Relaxed structures from a DFT study of SiF4 adsorbed on bare rutile SnO2(110)

They can include metastable forms and reference structures, such as a clean host or a free molecule. Learned potentials proposed many of the starting structures, and made any amorphous part.

A slab (F4O96SiSn48), relaxed in r2SCAN+rVV10 with the first 72 atoms held:
149
Lattice="11.7086 0 0 4.0184 10.9974 0 0 0 30" pbc="T T F"
O 7.163 0.916 5
O 9.784 2.749 5
O 12.405 4.582 5
O 3.318 6.415 5
O 5.939 8.248 5
O 8.56 10.081 5
Sn 5.852 0 6.164
Sn 8.473 1.833 6.164
Sn 11.095 3.666 6.164
Sn 13.716 5.498 6.164
Sn 4.628 7.331 6.164
Sn 7.25 9.164 6.164
O 9.682 0.104 6.285
O 4.644 1.728 6.286
O 12.303 1.937 6.285
O 7.265 3.561 6.286
O 3.216 3.77 6.285
O 9.886 5.394 6.286
O 5.837 5.603 6.285
O 12.507 7.226 6.286
O 8.458 7.436 6.285
O 3.42 9.059 6.286
O 11.079 9.269 6.285
O 6.041 10.892 6.286
Sn 11.706 0 6.57
Sn 2.619 1.833 6.57
Sn 5.24 3.666 6.57
Sn 7.861 5.498 6.57
Sn 10.482 7.331 6.57
Sn 13.104 9.164 6.57
O 7.163 0.916 7.616
O 9.784 2.749 7.616
O 12.405 4.582 7.616
O 3.318 6.415 7.616
O 5.939 8.248 7.616
O 8.56 10.08 7.616
O 11.706 0 8.556
O 2.619 1.833 8.556
O 5.24 3.666 8.556
O 7.861 5.499 8.556
O 10.482 7.332 8.556
O 13.103 9.165 8.556
Sn 7.163 0.916 9.634
Sn 9.784 2.749 9.634
Sn 12.405 4.582 9.634
Sn 3.317 6.415 9.634
Sn 5.939 8.248 9.634
Sn 8.56 10.081 9.634
O 9.226 0.756 9.745
O 5.099 1.077 9.744
O 11.848 2.589 9.745
O 7.72 2.91 9.744
O 2.76 4.421 9.745
O 10.341 4.743 9.744
O 5.381 6.254 9.745
O 12.962 6.576 9.744
O 8.002 8.087 9.745
O 3.875 8.409 9.744
O 10.623 9.92 9.745
O 6.496 10.242 9.744
Sn 1.308 0.916 9.898
Sn 3.929 2.749 9.898
Sn 6.551 4.582 9.898
Sn 9.172 6.415 9.898
Sn 11.793 8.248 9.898
Sn 14.414 10.081 9.898
O 11.706 0 11.166
O 2.619 1.833 11.166
O 5.24 3.666 11.166
O 7.861 5.498 11.166
O 10.482 7.331 11.166
O 13.104 9.164 11.166
O 7.161 0.944 11.721
O 9.773 2.765 11.732
O 12.379 4.593 11.721
O 3.316 6.423 11.718
O 5.934 8.255 11.721
O 8.553 10.084 11.718
Sn 5.851 0.005 12.976
Sn 8.478 1.845 13.019
Sn 11.081 3.666 13.019
Sn 13.711 5.502 12.977
Sn 4.623 7.339 12.99
Sn 7.244 9.171 12.99
O 9.643 0.165 13.127
O 12.259 1.995 13.127
O 3.171 3.829 13.104
O 5.799 5.668 13.135
O 8.41 7.494 13.135
O 11.039 9.331 13.104
O 4.676 1.673 13.152
Sn 2.609 1.842 13.247
O 7.299 3.522 13.181
Sn 5.228 3.672 13.232
O 9.911 5.348 13.18
O 12.547 7.178 13.152
Sn 10.481 7.345 13.232
O 3.456 9.009 13.153
Sn 13.098 9.176 13.248
O 6.076 10.841 13.152
Sn 11.7 0.009 13.253
Sn 7.852 5.511 13.254
O 7.165 0.882 14.317
O 12.436 4.568 14.317
O 3.332 6.402 14.332
O 5.944 8.241 14.335
O 8.567 10.062 14.332
O 9.793 2.736 14.374
O 5.166 3.717 15.237
O 10.46 7.419 15.237
O 11.693 0.019 15.272
O 2.582 1.866 15.265
O 7.807 5.577 15.31
O 13.085 9.211 15.265
Sn 7.152 0.913 16.299
Sn 12.412 4.591 16.299
Sn 3.328 6.412 16.319
Sn 5.921 8.273 16.318
Sn 8.559 10.07 16.319
Sn 9.745 2.804 16.411
O 7.683 2.868 16.395
O 10.393 4.763 16.395
O 5.121 1.023 16.551
O 2.719 4.488 16.629
Sn 6.508 4.553 16.645
Sn 9.214 6.445 16.646
O 13.005 6.536 16.552
O 3.902 8.354 16.573
O 10.575 9.981 16.629
O 6.538 10.197 16.573
O 9.159 0.845 16.651
Sn 1.284 0.94 16.724
Sn 3.905 2.739 16.709
O 11.787 2.683 16.651
O 5.371 6.322 16.669
O 7.942 8.12 16.669
Sn 11.811 8.268 16.709
Sn 14.4 10.112 16.724
O 5.236 3.653 17.845
O 10.496 7.331 17.845
O 2.619 1.817 17.884
O 8.023 5.266 17.873
O 13.119 9.159 17.884
O 4.031 10.976 17.886
F 9.383 3.322 18.467
Si 8.554 4.509 19.451
F 7.026 4.268 19.796
F 9.305 5.861 19.795
F 9.127 3.689 20.706

A slab (F4O96SiSn48), relaxed in r2SCAN+rVV10 with the first 72 atoms held:
149
Lattice="11.7086 0 0 4.0184 10.9974 0 0 0 30" pbc="T T F"
O 7.163 0.916 5
O 9.784 2.749 5
O 12.405 4.582 5
O 3.318 6.415 5
O 5.939 8.248 5
O 8.56 10.081 5
Sn 5.852 0 6.164
Sn 8.473 1.833 6.164
Sn 11.095 3.666 6.164
Sn 13.716 5.498 6.164
Sn 4.628 7.331 6.164
Sn 7.25 9.164 6.164
O 9.682 0.104 6.285
O 4.644 1.728 6.286
O 12.303 1.937 6.285
O 7.265 3.561 6.286
O 3.216 3.77 6.285
O 9.886 5.394 6.286
O 5.837 5.603 6.285
O 12.507 7.226 6.286
O 8.458 7.436 6.285
O 3.42 9.059 6.286
O 11.079 9.269 6.285
O 6.041 10.892 6.286
Sn 11.706 0 6.57
Sn 2.619 1.833 6.57
Sn 5.24 3.666 6.57
Sn 7.861 5.498 6.57
Sn 10.482 7.331 6.57
Sn 13.104 9.164 6.57
O 7.163 0.916 7.616
O 9.784 2.749 7.616
O 12.405 4.582 7.616
O 3.318 6.415 7.616
O 5.939 8.248 7.616
O 8.56 10.08 7.616
O 11.706 0 8.556
O 2.619 1.833 8.556
O 5.24 3.666 8.556
O 7.861 5.499 8.556
O 10.482 7.332 8.556
O 13.103 9.165 8.556
Sn 7.163 0.916 9.634
Sn 9.784 2.749 9.634
Sn 12.405 4.582 9.634
Sn 3.317 6.415 9.634
Sn 5.939 8.248 9.634
Sn 8.56 10.081 9.634
O 9.226 0.756 9.745
O 5.099 1.077 9.744
O 11.848 2.589 9.745
O 7.72 2.91 9.744
O 2.76 4.421 9.745
O 10.341 4.743 9.744
O 5.381 6.254 9.745
O 12.962 6.576 9.744
O 8.002 8.087 9.745
O 3.875 8.409 9.744
O 10.623 9.92 9.745
O 6.496 10.242 9.744
Sn 1.308 0.916 9.898
Sn 3.929 2.749 9.898
Sn 6.551 4.582 9.898
Sn 9.172 6.415 9.898
Sn 11.793 8.248 9.898
Sn 14.414 10.081 9.898
O 11.706 0 11.166
O 2.619 1.833 11.166
O 5.24 3.666 11.166
O 7.861 5.498 11.166
O 10.482 7.331 11.166
O 13.104 9.164 11.166
O 7.188 0.905 11.721
O 9.795 2.733 11.732
O 12.406 4.555 11.721
O 3.324 6.412 11.718
O 5.943 8.242 11.721
O 8.56 10.073 11.718
Sn 8.486 1.833 13.019
Sn 11.089 3.654 13.019
Sn 2.008 5.494 12.977
Sn 4.633 7.325 12.99
Sn 7.254 9.157 12.99
Sn 9.874 10.995 12.977
O 4.688 1.67 13.103
O 7.308 3.504 13.127
O 9.925 5.333 13.127
O 12.546 7.165 13.103
O 3.467 9.003 13.135
O 6.078 10.829 13.135
O 9.656 0.151 13.181
Sn 2.631 1.827 13.232
O 12.268 1.977 13.181
Sn 5.249 3.657 13.247
O 3.183 3.826 13.152
O 5.801 5.655 13.153
Sn 10.487 7.32 13.247
O 8.421 7.488 13.153
Sn 13.105 9.151 13.232
O 11.038 9.319 13.152
Sn 7.867 5.489 13.253
Sn 4.025 10.985 13.255
O 7.131 0.931 14.317
O 12.402 4.617 14.317
O 3.309 6.434 14.332
O 5.933 8.256 14.335
O 8.544 10.095 14.332
O 9.774 2.763 14.374
O 2.693 1.781 15.237
O 13.126 9.077 15.237
O 5.278 3.631 15.264
O 7.875 5.479 15.272
O 10.502 7.284 15.265
O 4.071 10.919 15.31
Sn 7.156 0.907 16.299
Sn 12.415 4.585 16.299
Sn 3.318 6.426 16.319
Sn 5.955 8.224 16.318
Sn 8.549 10.084 16.319
O 9.174 0.736 16.395
O 11.884 2.631 16.394
Sn 9.822 2.695 16.41
O 10.58 9.96 16.55
Sn 1.351 0.945 16.645
O 5.139 1.01 16.631
O 2.738 4.476 16.55
O 5.339 6.299 16.572
O 13.011 6.514 16.631
O 7.975 8.142 16.572
Sn 14.372 10.051 16.646
Sn 3.954 2.759 16.709
O 7.781 2.816 16.653
Sn 6.574 4.558 16.724
O 10.409 4.653 16.653
Sn 9.186 6.384 16.724
Sn 11.775 8.228 16.709
O 3.934 8.375 16.671
O 6.507 10.174 16.671
O 2.621 1.848 17.845
O 13.088 9.166 17.845
O 11.544 0.231 17.872
O 5.24 3.683 17.884
O 7.846 5.52 17.886
O 10.466 7.338 17.884
F 10.187 2.177 18.466
Si 11.014 0.991 19.45
F 0.835 1.224 19.795
F 14.273 10.64 19.79
F 10.447 1.812 20.705

A slab (F4O96SiSn48), relaxed in r2SCAN+rVV10 with the first 72 atoms held:
149
Lattice="11.7086 0 0 4.0184 10.9974 0 0 0 30" pbc="T T F"
O 7.163 0.916 5
O 9.784 2.749 5
O 12.405 4.582 5
O 3.318 6.415 5
O 5.939 8.248 5
O 8.56 10.081 5
Sn 5.852 0 6.164
Sn 8.473 1.833 6.164
Sn 11.095 3.666 6.164
Sn 13.716 5.498 6.164
Sn 4.628 7.331 6.164
Sn 7.25 9.164 6.164
O 9.682 0.104 6.285
O 4.644 1.728 6.286
O 12.303 1.937 6.285
O 7.265 3.561 6.286
O 3.216 3.77 6.285
O 9.886 5.394 6.286
O 5.837 5.603 6.285
O 12.507 7.226 6.286
O 8.458 7.436 6.285
O 3.42 9.059 6.286
O 11.079 9.269 6.285
O 6.041 10.892 6.286
Sn 11.706 0 6.57
Sn 2.619 1.833 6.57
Sn 5.24 3.666 6.57
Sn 7.861 5.498 6.57
Sn 10.482 7.331 6.57
Sn 13.104 9.164 6.57
O 7.163 0.916 7.616
O 9.784 2.749 7.616
O 12.405 4.582 7.616
O 3.318 6.415 7.616
O 5.939 8.248 7.616
O 8.56 10.08 7.616
O 11.706 0 8.556
O 2.619 1.833 8.556
O 5.24 3.666 8.556
O 7.861 5.499 8.556
O 10.482 7.332 8.556
O 13.103 9.165 8.556
Sn 7.163 0.916 9.634
Sn 9.784 2.749 9.634
Sn 12.405 4.582 9.634
Sn 3.317 6.415 9.634
Sn 5.939 8.248 9.634
Sn 8.56 10.081 9.634
O 9.226 0.756 9.745
O 5.099 1.077 9.744
O 11.848 2.589 9.745
O 7.72 2.91 9.744
O 2.76 4.421 9.745
O 10.341 4.743 9.744
O 5.381 6.254 9.745
O 12.962 6.576 9.744
O 8.002 8.087 9.745
O 3.875 8.409 9.744
O 10.623 9.92 9.745
O 6.496 10.242 9.744
Sn 1.308 0.916 9.898
Sn 3.929 2.749 9.898
Sn 6.551 4.582 9.898
Sn 9.172 6.415 9.898
Sn 11.793 8.248 9.898
Sn 14.414 10.081 9.898
O 11.706 0 11.166
O 2.619 1.833 11.166
O 5.24 3.666 11.166
O 7.861 5.498 11.166
O 10.482 7.331 11.166
O 13.104 9.164 11.166
O 7.195 0.917 11.725
O 9.794 2.735 11.744
O 12.393 4.552 11.725
O 3.316 6.424 11.716
O 5.934 8.255 11.721
O 8.552 10.086 11.716
Sn 5.859 0.003 12.968
Sn 8.489 1.843 13.049
Sn 11.079 3.654 13.049
Sn 13.71 5.493 12.969
Sn 4.629 7.327 12.989
Sn 7.253 9.162 12.989
O 4.689 1.674 13.108
O 7.302 3.509 13.144
O 3.182 3.829 13.128
O 9.922 5.341 13.144
O 5.796 5.66 13.137
O 12.542 7.165 13.108
O 8.418 7.494 13.137
O 11.036 9.32 13.127
O 9.656 0.148 13.187
Sn 2.633 1.836 13.22
O 12.271 1.977 13.187
O 3.463 9.008 13.158
Sn 13.095 9.152 13.22
O 6.075 10.834 13.158
Sn 4.019 10.993 13.245
Sn 5.245 3.665 13.251
Sn 7.862 5.497 13.253
Sn 10.482 7.327 13.252
O 7.136 0.904 14.318
O 12.425 4.603 14.318
O 3.311 6.424 14.328
O 5.938 8.249 14.331
O 8.554 10.089 14.328
O 9.781 2.754 14.411
O 2.706 1.816 15.226
O 13.089 9.077 15.226
O 5.231 3.671 15.269
O 7.841 5.527 15.267
O 10.48 7.342 15.269
O 4.052 10.946 15.318
Sn 7.164 0.903 16.302
Sn 12.417 4.576 16.302
Sn 3.318 6.418 16.314
Sn 5.955 8.225 16.312
Sn 8.557 10.082 16.314
O 9.182 0.734 16.425
O 11.883 2.623 16.425
Sn 9.792 2.738 16.5
O 7.722 2.822 16.534
O 10.423 4.711 16.534
Sn 1.371 0.969 16.571
O 5.135 1.01 16.617
O 2.733 4.471 16.589
O 5.333 6.308 16.608
O 13.013 6.519 16.617
O 7.968 8.152 16.608
O 3.925 8.384 16.619
O 10.586 9.963 16.59
Sn 14.343 10.04 16.571
O 6.502 10.186 16.62
Sn 3.956 2.757 16.733
Sn 6.567 4.558 16.716
Sn 9.189 6.391 16.716
Sn 11.776 8.226 16.733
O 11.649 0.081 17.904
O 2.613 1.801 17.85
O 5.242 3.681 17.898
O 7.866 5.492 17.872
O 10.467 7.335 17.898
O 13.136 9.159 17.85
F 9.928 2.543 18.415
Si 11.517 0.269 19.521
F 10.033 0.144 19.974
F 12.146 1.619 19.975
F 4.641 10.099 20.186

A slab (F4O96SiSn48), relaxed in r2SCAN+rVV10 with the first 72 atoms held:
149
Lattice="11.7086 0 0 4.0184 10.9974 0 0 0 30" pbc="T T F"
O 7.163 0.916 5
O 9.784 2.749 5
O 12.405 4.582 5
O 3.318 6.415 5
O 5.939 8.248 5
O 8.56 10.081 5
Sn 5.852 0 6.164
Sn 8.473 1.833 6.164
Sn 11.095 3.666 6.164
Sn 13.716 5.498 6.164
Sn 4.628 7.331 6.164
Sn 7.25 9.164 6.164
O 9.682 0.104 6.285
O 4.644 1.728 6.286
O 12.303 1.937 6.285
O 7.265 3.561 6.286
O 3.216 3.77 6.285
O 9.886 5.394 6.286
O 5.837 5.603 6.285
O 12.507 7.226 6.286
O 8.458 7.436 6.285
O 3.42 9.059 6.286
O 11.079 9.269 6.285
O 6.041 10.892 6.286
Sn 11.706 0 6.57
Sn 2.619 1.833 6.57
Sn 5.24 3.666 6.57
Sn 7.861 5.498 6.57
Sn 10.482 7.331 6.57
Sn 13.104 9.164 6.57
O 7.163 0.916 7.616
O 9.784 2.749 7.616
O 12.405 4.582 7.616
O 3.318 6.415 7.616
O 5.939 8.248 7.616
O 8.56 10.08 7.616
O 11.706 0 8.556
O 2.619 1.833 8.556
O 5.24 3.666 8.556
O 7.861 5.499 8.556
O 10.482 7.332 8.556
O 13.103 9.165 8.556
Sn 7.163 0.916 9.634
Sn 9.784 2.749 9.634
Sn 12.405 4.582 9.634
Sn 3.317 6.415 9.634
Sn 5.939 8.248 9.634
Sn 8.56 10.081 9.634
O 9.226 0.756 9.745
O 5.099 1.077 9.744
O 11.848 2.589 9.745
O 7.72 2.91 9.744
O 2.76 4.421 9.745
O 10.341 4.743 9.744
O 5.381 6.254 9.745
O 12.962 6.576 9.744
O 8.002 8.087 9.745
O 3.875 8.409 9.744
O 10.623 9.92 9.745
O 6.496 10.242 9.744
Sn 1.308 0.916 9.898
Sn 3.929 2.749 9.898
Sn 6.551 4.582 9.898
Sn 9.172 6.415 9.898
Sn 11.793 8.248 9.898
Sn 14.414 10.081 9.898
O 11.706 0 11.166
O 2.619 1.833 11.166
O 5.24 3.666 11.166
O 7.861 5.498 11.166
O 10.482 7.331 11.166
O 13.104 9.164 11.166
O 7.132 0.911 11.733
O 9.786 2.737 11.718
O 12.411 4.572 11.719
O 3.322 6.404 11.717
O 5.952 8.274 11.724
O 8.559 10.098 11.746
Sn 8.461 1.826 12.986
Sn 11.089 3.665 12.983
Sn 13.715 5.501 12.987
Sn 4.635 7.338 12.972
Sn 7.266 9.176 13.037
O 9.638 0.156 13.123
O 7.308 3.513 13.126
O 9.925 5.334 13.127
O 5.803 5.668 13.113
O 12.548 7.167 13.129
O 8.422 7.488 13.147
O 3.455 9.001 13.117
Sn 9.86 10.99 13.07
O 4.668 1.686 13.188
Sn 2.616 1.834 13.241
O 12.268 1.994 13.159
Sn 5.25 3.678 13.217
O 3.172 3.822 13.161
Sn 10.482 7.329 13.249
Sn 13.102 9.162 13.249
O 11.043 9.318 13.156
O 6.072 10.852 13.178
Sn 15.712 10.992 13.22
Sn 7.864 5.502 13.252
O 7.184 0.944 14.346
O 9.794 2.747 14.328
O 12.404 4.581 14.328
O 3.322 6.41 14.33
O 5.914 8.244 14.324
O 8.543 10.074 14.405
O 5.254 3.763 15.222
O 15.663 10.989 15.229
O 2.576 1.875 15.311
O 7.869 5.486 15.271
O 10.512 7.27 15.26
O 13.145 9.126 15.263
Sn 9.786 2.747 16.312
Sn 12.392 4.599 16.307
Sn 3.32 6.411 16.315
Sn 5.925 8.257 16.307
Sn 7.157 0.929 16.36
O 5.114 1.087 16.401
O 10.627 9.982 16.412
Sn 4.002 2.791 16.549
O 7.919 8.116 16.533
Sn 8.566 10.076 16.488
O 6.485 10.213 16.517
O 9.202 0.822 16.594
Sn 1.243 0.863 16.577
O 11.845 2.639 16.617
O 7.766 2.872 16.586
O 2.715 4.441 16.613
O 10.382 4.675 16.625
O 5.333 6.308 16.62
O 13.015 6.514 16.623
O 3.904 8.356 16.614
Sn 6.573 4.597 16.733
Sn 9.158 6.433 16.715
Sn 11.779 8.267 16.686
Sn 14.386 10.074 16.733
F 2.641 1.813 17.837
O 5.22 3.635 17.842
O 11.716 0.025 17.856
O 7.873 5.502 17.902
O 10.468 7.367 17.863
O 13.071 9.173 17.888
O 8.655 10.237 18.483
F 6.841 0.725 18.616
Si 9.696 10.905 19.451
F 10.511 9.918 20.341
F 5.062 1.011 20.371
